Relaxed structures from a DFT study of these cases:
- an O vacancy near the interface of amorphous Al2O3 on amorphous InGaZn4O7
- an O vacancy with added 2 H near the interface of amorphous Al2O3 on amorphous InGaZn4O7

They can include metastable forms and reference structures, such as a clean host or a free molecule. Learned potentials proposed many of the starting structures, and made any amorphous part.

A periodic cell (Al52Ga11H2In11O154Zn44, charge +4), relaxed in HSE06:
274
Lattice="11 0 0 0 11 0 0 0 25.5228" pbc="T T T"
Zn 3.17 4.509 0.04
O 8.505 7.611 0.219
Al 10.759 4.603 0.311
In 7.469 5.703 0.262
Zn 0.864 1.462 0.412
Ga 6.573 0.533 0.525
Zn 2.146 7.185 0.511
Zn 10.483 7.872 0.515
Zn 5.053 8.661 0.499
O 6.997 9.746 0.633
O 3.157 8.993 0.756
O 2.841 1.712 1.152
Zn 8.626 2.486 1.2
O 5.999 7.06 1.322
O 2.901 5.696 1.442
O 10.4 1.708 1.728
H 2.936 2.461 1.753
O 7.716 4.173 1.789
O 6.71 1.479 2.128
O 10.787 4.565 2.089
O 0.816 7.663 2.098
In 7.682 8.323 2.169
Zn 4.453 6.481 2.403
Zn 2.307 8.994 2.604
Zn 1.267 5.79 2.654
Zn 10.525 0.058 2.753
O 8.929 6.818 2.908
O 9.35 9.551 2.882
In 6.121 3.341 2.999
Zn 0.308 2.897 3.124
O 1.426 10.653 3.051
O 4.806 4.904 3.418
O 2.217 2.647 3.493
Ga 2.706 0.861 3.577
O 3.66 7.876 3.568
Zn 10.407 7.941 3.62
O 4.271 10.911 3.598
Zn 6.192 0.372 3.657
In 8.985 4.906 3.668
O 6.768 9.393 3.665
Zn 4.974 9.049 4.38
O 1.837 5.489 4.49
O 5.039 2.364 4.569
O 7.239 4.185 4.602
Ga 8.566 10.112 4.568
O 10.264 3.424 4.681
O 10.165 0.285 4.766
In 3.334 3.903 4.782
O 0.815 8.326 4.947
Zn 5.849 5.657 4.983
Zn 2.53 7.291 5.115
O 7.422 0.403 5.238
Zn 0.848 10.343 5.275
O 2.394 0.666 5.535
O 9.572 5.98 5.458
Zn 4.377 0.649 5.652
O 9.146 8.761 5.661
O 6.569 7.162 5.823
Zn 9.51 1.723 5.906
In 0.316 4.891 5.877
O 4.681 4.626 6.162
Ga 8.331 7.176 6.164
O 4.857 9.744 6.187
In 6.382 3.08 6.275
O 1.872 3.677 6.648
O 3.34 7.617 6.832
Zn 1.59 1.724 6.908
In 10.876 8.127 6.882
Zn 6.584 10.74 6.899
O 5.425 1.373 7.14
O 8.215 2.409 7.147
Zn 5.473 8.091 7.285
O 1.042 9.793 7.291
Zn 3.08 9.496 7.415
O 10.804 1.585 7.549
O 0.65 6.259 7.486
O 9.086 7.364 7.887
Zn 4.712 5.077 8.038
O 6.263 3.963 8.25
Zn 2.446 6.751 8.292
O 6.715 9.502 8.348
Ga 1.993 3.836 8.544
Zn 9.764 2.932 8.555
O 5.618 6.699 8.637
Zn 0.204 10.988 8.65
Zn 4.271 1.219 8.685
O 2.566 2.106 8.838
Zn 7.076 2.322 8.848
Zn 10.254 5.839 9.011
O 3.891 10.324 8.951
Zn 7.204 5.542 9.104
O 3.145 5.094 9.177
O 8.819 4.543 9.323
O 0.408 4.048 9.4
In 8.31 8.669 9.416
O 9.652 10.236 9.621
O 2.362 7.813 9.837
O 5.773 1.366 9.996
O 8.647 2.093 10.09
Zn 5.711 10.243 10.085
O 1.234 0.012 10.292
O 10.506 7.166 10.376
O 7.554 7.072 10.495
Zn 5.536 7.299 10.471
In 2.891 9.644 10.731
Ga 8.687 0.408 10.791
In 2.194 1.729 11.01
Ga 8.478 3.698 11.145
Ga 1.159 7.303 11.107
O 7.399 10.163 11.134
O 6.652 3.94 11.329
Zn 3.506 5.109 11.282
O 4.808 8.883 11.284
Ga 5.465 2.496 11.411
Zn 0.454 4.433 11.383
Zn 10.863 10.026 11.441
O 3.758 3.188 11.489
O 3.544 0.354 11.814
Zn 9.036 6.954 11.791
O 9.648 4.94 11.859
O 4.967 6.151 11.998
O 1.756 5.797 12.072
O 1.269 8.859 12.079
O 9.803 0.441 12.216
O 0.76 2.686 12.157
O 9.453 8.674 12.67
Zn 6.515 5.324 12.8
O 8.477 2.648 12.897
Zn 4.753 7.855 13.026
Zn 7.798 9.604 13.006
O 5.693 1.626 13.121
Ga 10.221 2.016 13.149
Al 4.163 0.562 13.42
O 8.049 6.24 13.644
Zn 0.059 8.597 13.713
Zn 9.728 5.306 13.816
O 3.028 7.571 13.906
Al 2.037 6.11 14.044
Ga 7.135 2.433 14.124
Zn 4.33 3.296 14.077
O 6.372 8.307 14.127
Zn 1.599 2.703 14.165
O 3.24 1.7 14.285
O 6.198 4.075 14.347
O 2.739 4.461 14.254
O 0.257 6.685 14.266
O 4.254 10.008 14.323
O 0.236 1.265 14.429
O 10.554 3.726 14.388
O 7.229 10.615 14.596
Al 2.869 8.973 14.945
O 1.245 9.652 14.866
Al 7.62 7.329 14.988
Al 5.798 9.743 15.241
Al 0.378 0.027 15.575
O 7.748 1.867 15.79
O 9.064 7.857 15.89
Al 8.116 0.166 15.984
O 4.397 5.741 15.991
O 1.878 6.079 16.024
O 9.724 10.461 16
Al 10.756 3.78 16.103
Al 2.983 4.468 16.135
Al 5.888 4.761 16.067
Al 0.218 6.736 16.095
O 4.591 3.269 16.187
O 1.498 3.287 16.284
O 6.973 6.332 16.299
O 5.325 0.162 16.562
O 10.091 5.432 16.564
O 3.212 8.511 16.602
O 6.309 8.865 16.703
O 7.328 4.119 17.028
Al 9.767 8.998 16.991
O 0.939 0.533 17.085
Al 4.818 1.779 17.104
O 0.361 8.227 17.115
O 9.825 2.844 17.197
Al 3.486 6.559 17.346
Al 8.45 5.424 17.423
Al 1.622 2.013 17.539
Al 7.92 2.515 17.523
O 7.704 10.954 17.729
Al 6.429 7.459 17.814
Al 1.956 8.774 17.839
O 3.078 4.795 17.893
O 3.282 1.536 17.975
Al 6.036 10.216 17.963
O 6.13 2.296 18.273
O 5.056 6.507 18.414
O 2.467 7.303 18.612
O 7.746 6.569 18.654
O 9.471 9.404 18.706
O 1.057 2.977 18.936
Al 10.144 3.054 18.996
O 9.152 4.569 19
O 2.195 10.113 18.963
O 8.767 1.858 19.061
O 6.018 8.792 19.091
Al 8.867 0.094 19.212
Al 3.31 0.408 19.349
O 5.047 0.053 19.364
Al 2.494 4.255 19.404
Al 5.612 2.958 19.785
O 1.121 5.397 19.95
O 3.844 3.104 20.005
Al 5.189 5.896 20.036
Al 8.357 5.669 20.08
Al 10.061 8.513 20.087
O 10.672 0.238 20.297
Al 2.042 7.026 20.292
O 0.77 8.464 20.261
O 6.356 4.535 20.431
O 9.487 6.944 20.532
Al 5.06 8.59 20.546
Al 1.214 10.204 20.541
O 3.552 5.606 20.556
O 7.719 10.811 20.582
Al 6.043 0.257 20.871
O 10.36 3.094 20.855
O 2.528 0.498 20.995
O 3.348 8.321 20.951
O 5.596 1.922 21.25
Al 0.54 4.349 21.164
O 5.883 7.079 21.192
Al 10.556 1.483 21.569
O 9.466 9.136 21.662
O 5.352 9.867 21.716
Al 3.885 2.707 21.774
O 2.158 3.751 21.822
O 8.308 5.461 21.975
O 1.864 6.638 22.107
Al 9.045 7.342 22.205
Al 8.378 10.431 22.244
Al 6.503 4.495 22.42
Al 3.318 5.382 22.392
O 9.161 1.05 22.524
O 0.924 10.11 22.49
O 4.724 4.124 22.556
Al 3.029 8.089 22.705
Al 2.104 0.493 22.83
O 0.784 1.807 22.823
O 10.905 4.651 22.861
O 7.707 3.286 22.99
O 6.808 0.204 23.054
O 4.216 6.823 23.131
Al 5.958 7.184 23.089
O 7.642 7.834 23.088
O 3.429 1.733 23.212
Al 9.114 4.416 23.183
O 10.454 7.457 23.273
O 3.394 9.791 23.433
Al 7.813 1.612 23.492
Al 1.293 3.438 23.457
Al 10.609 9.295 23.46
Al 5.194 10.26 23.477
Al 0.907 6.442 23.633
O 2.312 4.955 23.92
O 6.482 5.609 23.895
O 8.95 9.88 23.94
O 2.011 7.847 24.195
O 5.804 8.71 24.211
H 4.809 3.427 24.381
Al 7.707 8.834 24.633
O 2.072 0.404 24.783
Al 2.132 9.584 24.87
O 5.01 0.32 25.038
Al 3.639 1.458 25.036
O 9.183 4.569 24.961
O 0.323 9.429 25.14
O 7.826 1.598 25.224
O 4.463 3.129 25.243
O 0.771 3.29 25.175
O 0.398 6.152 25.359

A periodic cell (Al52Ga11H2In11O154Zn44, charge +2), relaxed in HSE06:
274
Lattice="11 0 0 0 11 0 0 0 25.5228" pbc="T T T"
Al 3.684 1.381 0.007
Zn 3.567 4.424 0.13
O 8.618 7.763 0.208
Zn 0.578 1.345 0.269
Al 10.702 4.599 0.289
Zn 2.227 7.058 0.406
Zn 5.143 8.623 0.353
Ga 6.667 0.487 0.52
Zn 10.552 7.931 0.551
O 7.016 9.71 0.551
H 5.246 4.131 0.697
In 7.661 5.811 0.699
O 3.267 8.898 0.76
O 2.981 5.679 1.437
O 6.032 7.183 1.406
Zn 8.611 2.292 1.465
O 3.973 1.882 1.664
O 10.431 1.572 1.843
O 7.744 4 2.036
O 6.854 1.388 2.096
O 10.867 4.496 2.068
O 0.886 7.636 2.098
In 7.748 8.447 2.137
In 5.679 3.236 2.397
Zn 4.483 6.535 2.418
O 8.659 6.575 2.543
Zn 1.341 5.715 2.586
Zn 2.41 8.965 2.633
O 1.708 10.748 2.846
Zn 10.767 10.902 2.846
O 9.542 9.37 2.94
Ga 3.058 1.002 3.036
Zn 0.337 2.83 3.155
O 4.797 4.915 3.424
Zn 10.516 7.744 3.601
O 3.793 7.947 3.624
O 6.947 9.597 3.627
In 8.911 4.84 3.667
O 4.401 0.062 3.84
O 2.19 2.499 3.774
Zn 6.324 0.654 3.87
O 5.642 2.541 4.388
O 1.905 5.514 4.464
Zn 5.285 8.96 4.469
Ga 8.637 10.015 4.589
O 10.199 3.424 4.67
In 3.338 3.921 4.747
O 10.274 0.168 4.794
Zn 5.708 5.743 4.931
O 0.906 8.407 4.899
O 9.949 6.315 5.024
Zn 2.593 7.362 5.09
O 7.561 5.05 5.302
O 7.677 0.413 5.372
Zn 0.896 10.308 5.459
O 6.337 7.403 5.587
Zn 4.261 0.51 5.722
O 8.934 8.626 5.745
In 0.348 4.848 5.759
Ga 8.109 6.886 5.922
Zn 9.408 1.533 5.958
O 2.417 0.25 6.223
In 6.459 3.235 6.218
O 4.629 4.613 6.153
O 5.057 9.767 6.215
O 1.818 3.611 6.661
In 10.709 7.913 6.65
O 3.255 7.746 6.855
Zn 6.622 10.815 6.925
O 5.382 1.47 7.026
Zn 1.544 1.684 7.07
O 8.205 2.469 7.157
Zn 5.357 8.169 7.275
O 0.573 6.155 7.441
O 0.724 9.512 7.441
Zn 2.834 9.609 7.446
O 10.72 1.479 7.595
O 8.775 6.955 7.728
Zn 4.704 5.115 8.032
O 6.276 4.048 8.225
Zn 2.35 6.804 8.244
O 6.759 9.625 8.442
Ga 1.981 3.864 8.53
Zn 4.256 1.201 8.585
Zn 9.725 2.867 8.557
O 5.617 6.764 8.554
Zn 0.051 10.849 8.668
Zn 7.024 2.372 8.821
O 2.586 2.156 8.906
Zn 7.32 5.639 8.873
O 3.856 10.323 8.945
Zn 10.262 5.725 8.986
O 3.119 5.14 9.144
In 8.339 8.535 9.174
O 8.805 4.479 9.345
O 0.408 4.007 9.425
O 9.527 10.141 9.713
O 5.705 1.408 9.939
O 2.359 7.774 9.851
O 8.589 2.048 10.083
Zn 5.714 10.249 10.097
O 10.466 7.149 10.27
O 1.194 10.98 10.259
O 7.554 7.094 10.427
Zn 5.543 7.294 10.411
In 2.868 9.626 10.709
Ga 8.588 0.385 10.843
In 2.167 1.702 10.981
Ga 8.446 3.684 11.11
Ga 1.105 7.28 11.062
Zn 3.486 5.112 11.238
O 4.778 8.855 11.26
Ga 5.432 2.477 11.392
O 6.627 3.9 11.356
Zn 0.432 4.399 11.391
Zn 10.814 9.998 11.418
O 7.205 10.371 11.358
O 3.736 3.191 11.565
Zn 9.009 6.956 11.732
O 3.483 0.329 11.844
O 9.625 4.942 11.837
O 4.96 6.147 11.946
O 1.722 5.782 12.043
O 1.21 8.822 12.056
O 9.806 0.432 12.199
O 0.767 2.664 12.172
O 9.412 8.638 12.674
Zn 6.489 5.31 12.768
O 8.478 2.637 12.866
Zn 4.747 7.844 12.986
Zn 7.764 9.581 13.024
O 5.651 1.632 13.126
Ga 10.214 1.994 13.137
Al 4.147 0.526 13.432
O 8.015 6.217 13.627
Zn 0.035 8.562 13.692
Zn 9.685 5.273 13.785
O 3.018 7.528 13.876
Zn 4.311 3.275 13.989
Al 2.014 6.075 14.003
Ga 7.129 2.439 14.08
Zn 1.614 2.658 14.149
O 2.733 4.439 14.221
O 0.241 6.646 14.23
O 6.338 8.269 14.161
O 6.2 4.076 14.332
O 4.248 9.964 14.333
O 0.239 1.236 14.415
O 3.249 1.644 14.358
O 10.517 3.7 14.376
O 7.201 10.602 14.605
Al 2.872 8.911 14.933
O 1.249 9.602 14.862
Al 7.61 7.293 14.981
Al 5.801 9.71 15.266
Al 0.375 10.985 15.545
O 7.79 1.878 15.726
O 9.097 7.793 15.834
Al 8.134 0.175 15.942
O 9.715 10.409 15.93
Al 5.9 4.745 16.047
O 4.399 5.718 15.994
O 1.852 6.023 15.999
Al 0.19 6.691 16.05
O 4.563 3.264 16.113
Al 10.738 3.75 16.088
Al 2.982 4.448 16.106
O 1.488 3.264 16.238
O 6.963 6.33 16.318
O 5.3 0.101 16.553
O 10.082 5.398 16.558
O 3.214 8.403 16.583
O 6.438 8.906 16.733
Al 9.757 8.959 16.933
Al 4.765 1.738 16.96
O 7.351 4.111 17.021
O 0.875 0.503 17.071
O 0.344 8.169 17.083
O 9.84 2.819 17.213
Al 8.46 5.416 17.441
Al 3.514 6.524 17.354
Al 1.587 1.979 17.475
Al 7.94 2.482 17.496
O 7.752 0.07 17.703
Al 6.448 7.502 17.839
Al 1.941 8.651 17.805
O 3.258 1.504 17.879
O 3.107 4.738 17.898
Al 6.098 10.297 17.994
O 6.082 2.272 18.086
O 5.044 6.586 18.416
O 2.435 7.201 18.619
O 9.438 9.377 18.635
O 7.809 6.631 18.656
O 2.222 10.021 18.839
O 1.063 2.948 18.861
O 9.182 4.59 19.018
O 8.764 1.924 19.093
Al 10.175 3.07 19.053
O 5.976 8.871 19.093
Al 8.945 0.152 19.208
Al 3.308 0.358 19.24
O 5.079 0.219 19.391
Al 2.409 4.169 19.363
Al 5.491 2.997 19.523
O 3.776 3.015 20.033
Al 5.139 5.968 20.047
Al 9.981 8.395 19.979
O 6.226 4.554 20.086
O 1.138 5.283 20.066
Al 8.318 5.65 20.097
O 10.655 0.244 20.227
O 0.705 8.396 20.159
Al 2.057 6.959 20.323
Al 1.144 10.137 20.382
O 7.739 10.901 20.513
O 3.536 5.625 20.612
Al 5.053 8.681 20.581
O 9.469 6.853 20.674
O 2.383 0.424 20.769
Al 6.115 0.442 20.919
O 10.568 3.016 20.925
O 3.329 8.362 20.985
O 6.02 2.249 21.072
O 5.859 7.16 21.188
Al 0.566 4.37 21.418
O 9.345 9.159 21.456
Al 10.816 1.409 21.646
O 5.343 10.013 21.662
Al 3.918 2.764 21.82
O 7.974 5.125 21.799
Al 6.571 3.875 21.873
O 2.255 3.748 22.056
O 1.857 6.665 22.14
Al 8.441 10.53 22.128
Al 9.16 7.573 22.246
O 0.896 10.142 22.387
O 4.857 4.161 22.49
Al 3.329 5.397 22.479
Al 2.368 0.331 22.564
O 9.356 1.044 22.56
O 3.978 1.199 22.645
Al 2.995 8.101 22.748
O 10.684 4.96 22.85
O 6.88 0.368 22.915
O 1.135 1.668 22.916
Al 5.98 7.177 23.078
O 7.699 3.22 23.15
O 4.226 6.852 23.176
O 7.728 7.592 23.165
Al 8.921 4.557 23.258
O 10.541 7.657 23.293
Al 5.114 10.576 23.363
Al 10.714 9.424 23.55
O 3.297 9.88 23.456
Al 8.014 1.581 23.583
Al 0.846 6.419 23.649
Al 1.741 3.26 23.811
O 8.948 9.854 23.789
O 5.854 8.848 24.025
O 2.302 5.101 24.055
O 1.963 7.935 24.227
O 6.451 5.805 24.31
H 5.788 5.113 24.377
Al 7.727 8.818 24.567
O 3.226 2.818 24.685
O 5.099 0.433 25.028
O 9.08 4.714 25.038
Al 2.188 9.635 25.024
O 0.485 3.186 25.092
O 0.351 9.627 25.204
O 8.063 1.444 25.293
O 2.22 0.415 25.369
O 0.343 6.18 25.385

A periodic cell (Al52Ga11H2In11O154Zn44, charge +1, net moment 1 μB), relaxed in HSE06:
274
Lattice="11 0 0 0 11 0 0 0 25.5228" pbc="T T T"
Zn 0.556 1.26 0.126
O 8.647 7.681 0.248
Al 10.713 4.56 0.308
Zn 5.094 8.615 0.418
Ga 6.651 0.42 0.457
Zn 10.66 7.815 0.499
In 7.659 5.785 0.645
O 7.037 9.646 0.567
O 3.248 9.006 0.748
O 3.372 1.672 1.243
Zn 3.367 3.6 1.151
Zn 8.607 2.241 1.348
O 5.986 7.136 1.406
O 3.027 5.448 1.476
O 10.448 1.486 1.762
O 7.766 3.974 1.861
O 6.844 1.315 2.033
O 10.88 4.498 2.058
O 0.788 7.621 2.173
In 7.744 8.387 2.158
Zn 1.307 5.771 2.521
Zn 4.495 6.457 2.456
Zn 2.351 8.861 2.488
In 5.859 3.211 2.579
O 8.479 6.468 2.676
Zn 10.763 10.867 2.818
Ga 2.959 1.105 2.95
O 9.526 9.33 2.993
O 1.767 10.69 3.048
Zn 0.204 2.861 3.097
O 2.12 2.678 3.566
O 4.806 4.884 3.577
Zn 10.466 7.664 3.637
O 3.813 7.954 3.59
O 6.934 9.627 3.621
In 8.587 4.661 3.787
Zn 6.571 0.744 3.894
O 4.558 1.178 3.863
O 6.99 2.87 4.293
O 1.845 5.594 4.46
Zn 5.383 8.822 4.483
Ga 8.682 10.001 4.614
O 10.127 3.442 4.68
O 10.29 0.196 4.758
In 3.178 3.993 4.797
O 0.886 8.419 4.921
Zn 5.669 5.738 5.113
O 9.889 6.386 5.099
Zn 2.583 7.429 5.06
Zn 0.977 10.337 5.283
O 7.733 0.364 5.447
O 7.55 5.182 5.56
Zn 4.26 0.598 5.67
In 0.256 4.91 5.727
O 6.298 7.447 5.657
O 8.905 8.696 5.869
Zn 9.42 1.55 5.961
Ga 8.112 6.955 6.008
O 2.427 0.295 6.143
O 5.008 9.847 6.073
O 4.624 4.432 6.186
In 6.59 3.259 6.299
O 1.756 3.637 6.601
In 10.726 7.964 6.672
O 3.276 7.78 6.837
Zn 6.589 10.809 6.913
O 5.428 1.51 6.983
Zn 1.54 1.679 7.053
O 8.268 2.434 7.266
Zn 5.309 8.245 7.31
O 0.568 6.176 7.449
Zn 2.798 9.656 7.402
O 0.765 9.542 7.451
O 10.738 1.488 7.595
O 8.77 6.999 7.813
Zn 4.712 5.069 8.06
Zn 2.357 6.827 8.22
O 6.297 4.046 8.291
O 6.658 9.587 8.41
Zn 4.283 1.24 8.546
Ga 1.958 3.88 8.484
O 5.59 6.754 8.542
Zn 9.763 2.878 8.601
Zn 0.041 10.859 8.651
O 2.587 2.17 8.837
Zn 7.064 2.375 8.885
Zn 7.324 5.664 8.903
O 3.843 10.356 8.892
Zn 10.247 5.759 8.985
O 3.096 5.149 9.108
In 8.279 8.576 9.204
O 0.404 4.007 9.414
O 8.807 4.499 9.385
O 9.507 10.161 9.689
O 2.366 7.77 9.844
O 5.708 1.403 9.937
O 8.617 2.063 10.14
Zn 5.678 10.271 10.107
O 10.479 7.141 10.304
O 1.178 10.997 10.251
Zn 5.51 7.284 10.4
O 7.526 7.113 10.451
In 2.849 9.642 10.666
Ga 8.592 0.386 10.857
In 2.163 1.72 10.944
Ga 8.445 3.703 11.146
Ga 1.122 7.281 11.073
Zn 3.473 5.109 11.24
O 4.753 8.861 11.231
O 7.22 10.324 11.313
Ga 5.415 2.481 11.394
O 6.62 3.895 11.376
Zn 0.42 4.412 11.389
Zn 10.804 9.987 11.411
O 3.715 3.189 11.461
Zn 9.005 6.957 11.737
O 3.504 0.341 11.784
O 9.625 4.952 11.868
O 4.944 6.147 11.945
O 1.224 8.836 12.043
O 0.743 2.659 12.137
O 1.725 5.78 12.053
O 9.8 0.417 12.215
O 9.42 8.653 12.651
Zn 6.471 5.312 12.785
O 8.48 2.646 12.91
Zn 4.725 7.859 12.97
Zn 7.748 9.56 13.018
O 5.65 1.62 13.115
Ga 10.21 1.989 13.13
Al 4.128 0.537 13.393
O 8.004 6.233 13.622
Zn 0.032 8.581 13.69
Zn 9.683 5.304 13.817
O 3.013 7.543 13.881
Al 2.023 6.078 14.026
Ga 7.122 2.417 14.111
Zn 1.587 2.7 14.129
Zn 4.325 3.25 14.084
O 6.332 8.305 14.099
O 2.747 4.437 14.223
O 0.244 6.678 14.244
O 3.205 1.667 14.264
O 6.185 4.057 14.334
O 4.228 9.991 14.31
O 0.214 1.272 14.433
O 10.577 3.749 14.372
O 7.21 10.603 14.601
O 1.241 9.64 14.824
Al 2.855 8.939 14.929
Al 7.564 7.312 14.973
Al 5.776 9.745 15.241
Al 0.374 0.007 15.548
O 7.775 1.855 15.764
O 9.014 7.846 15.851
Al 8.121 0.152 15.967
O 4.375 5.694 15.993
O 1.856 6.014 15.988
O 9.724 10.43 15.953
Al 10.778 3.768 16.089
Al 2.981 4.434 16.127
Al 5.898 4.75 16.051
Al 0.221 6.701 16.066
O 4.596 3.23 16.168
O 1.513 3.252 16.255
O 6.879 6.33 16.25
O 5.33 0.141 16.544
O 10.102 5.416 16.56
O 3.184 8.451 16.578
O 6.294 8.851 16.686
O 7.375 4.113 16.963
Al 9.741 8.968 16.952
O 0.936 0.505 17.056
Al 4.841 1.755 17.109
O 0.34 8.195 17.055
O 9.854 2.842 17.191
Al 3.504 6.506 17.368
Al 1.635 1.976 17.511
Al 7.952 2.513 17.505
Al 8.504 5.37 17.474
O 7.728 10.934 17.704
Al 6.428 7.435 17.794
Al 1.928 8.693 17.816
O 3.291 1.496 17.945
O 3.084 4.74 17.896
Al 6.066 10.2 17.956
O 6.166 2.283 18.225
O 5.015 6.563 18.429
O 7.757 6.548 18.583
O 2.403 7.208 18.579
O 9.495 9.396 18.66
O 1.093 2.925 18.901
O 2.207 10.044 18.889
O 8.798 1.841 19.03
Al 10.183 3.037 19.02
O 9.156 4.53 19.018
O 6.061 8.787 19.084
Al 8.921 0.085 19.198
O 5.075 0.057 19.319
Al 3.325 0.337 19.296
Al 2.522 4.178 19.42
Al 5.701 3.023 19.739
O 3.895 3.053 20.028
O 1.156 5.279 20.02
Al 5.223 5.883 20.042
Al 10.021 8.458 20.04
O 6.445 4.606 20.062
Al 8.212 5.563 20.107
O 0.746 8.405 20.173
O 10.687 0.207 20.261
Al 2.032 6.965 20.277
O 9.382 6.926 20.425
Al 5.1 8.565 20.543
Al 1.199 10.137 20.466
O 7.758 10.793 20.539
O 3.595 5.529 20.576
Al 6.094 0.275 20.837
O 2.501 0.403 20.898
O 10.467 3.002 20.859
O 3.376 8.261 20.914
O 5.735 1.96 21.174
O 5.907 7.078 21.195
Al 0.586 4.267 21.294
Al 10.693 1.416 21.604
O 9.466 9.094 21.617
O 5.336 9.904 21.649
Al 4.035 2.563 21.773
O 2.228 3.684 21.945
O 8.443 5.464 21.976
O 1.855 6.645 22.062
Al 9.047 7.228 22.146
Al 8.416 10.42 22.198
Al 3.286 5.306 22.397
O 0.921 10.042 22.406
O 9.241 1.031 22.5
Al 2.221 0.31 22.75
O 4.65 3.994 22.743
Al 3.039 8.005 22.679
O 0.956 1.707 22.861
O 10.891 4.633 22.914
O 6.855 0.214 22.981
O 3.779 1.256 23.013
O 4.236 6.727 23.125
Al 6.009 7.065 23.111
O 7.691 7.707 23.118
O 7.672 3.273 23.215
O 10.466 7.425 23.212
Al 9.044 4.471 23.255
Al 10.614 9.235 23.394
O 3.357 9.702 23.4
Al 5.175 10.296 23.398
Al 7.913 1.56 23.514
Al 0.834 6.34 23.571
Al 1.48 3.373 23.665
Al 6.123 4.031 23.752
O 2.226 5.091 23.921
O 8.966 9.844 23.876
H 3.766 3.417 24.119
O 5.814 8.702 24.105
O 2.046 7.75 24.21
O 6.46 5.661 24.267
Al 7.763 8.759 24.593
O 3.104 2.975 24.692
O 2.072 0.313 24.822
Al 2.164 9.436 24.914
O 5.072 0.246 25.016
Al 3.606 1.243 24.998
H 5.702 3.123 25.044
O 9.137 4.685 25.019
O 0.345 9.414 25.076
O 8.039 1.383 25.224
O 0.509 3.139 25.154
O 0.423 6.09 25.363
Zn 2.601 6.345 25.409
